Relaxed point defects in MgCdSn2As4 (I-4)

Each is one defect in a periodic cell, named by the atoms that it adds and removes. Nearby atoms may have rearranged, and its site needn't be the most stable one. Unless it was free, the lattice is the bulk crystal's, which may come from another functional.

One Cd vacancy (As32Cd7Mg8Sn16), relaxed in r2SCAN:
63
Lattice="-12.2369 0 0 0 -12.2369 0 18.3554 18.3554 11.9629" pbc="T T T"
Sn -9.196 -3.061 0.003
Sn -3.04 -3.063 0.003
Sn -3.008 -9.236 0.058
Sn -9.228 -9.125 0.058
Mg 0.056 -6.222 0.113
Mg -0.056 0.098 0.114
As -4.564 -7.634 1.463
As -7.683 -4.618 1.483
As -1.539 -4.626 1.484
As -4.554 -1.507 1.482
As 1.54 -1.498 1.485
As -7.672 1.511 1.463
As 1.423 -7.84 1.715
As -1.423 1.715 1.715
Sn -3.019 -6.179 3.018
Sn 3 -6.16 2.963
Cd -6.118 -3.062 2.991
Cd 0 -3.061 3.004
Sn -3.001 0.036 2.962
Sn 3.02 0.056 3.019
Cd -6.118 3.057 2.978
As 1.341 1.634 4.266
As -1.341 4.48 4.267
As -4.563 -4.626 4.499
As 1.546 -4.615 4.519
As -1.546 -1.508 4.518
As 4.564 -1.498 4.498
As -4.555 1.517 4.496
As 4.554 4.597 4.497
Sn 0.055 0.048 5.923
Mg 2.958 3.001 5.868
Mg -2.959 3.112 5.868
Sn -0.055 6.066 5.924
Sn 6.119 0.017 5.978
Sn 6.117 6.097 5.978
Mg 3.062 9.176 5.983
Mg 9.176 9.175 5.984
As 10.724 1.549 7.427
As 4.569 1.568 7.435
As 7.668 4.545 7.434
As 1.513 4.565 7.427
As 10.718 7.649 7.458
As 4.612 7.658 7.463
As 1.518 10.702 7.456
As 7.625 10.693 7.463
Sn 6.118 3.057 8.972
Sn 12.237 3.057 8.951
Cd 3.054 6.099 8.963
Cd 9.159 6.121 8.982
Sn 6.119 9.175 8.993
Sn 12.237 9.175 8.972
Cd 3.076 12.229 8.982
Cd 9.183 12.252 8.962
As 4.63 4.606 10.51
As 10.719 4.564 10.481
As 7.626 7.662 10.517
As 13.763 7.657 10.488
As 4.61 10.688 10.517
As 10.71 10.693 10.487
As 7.607 13.744 10.51
As 13.754 13.787 10.481
Mg 12.237 12.236 11.961
Mg 12.237 18.351 11.961
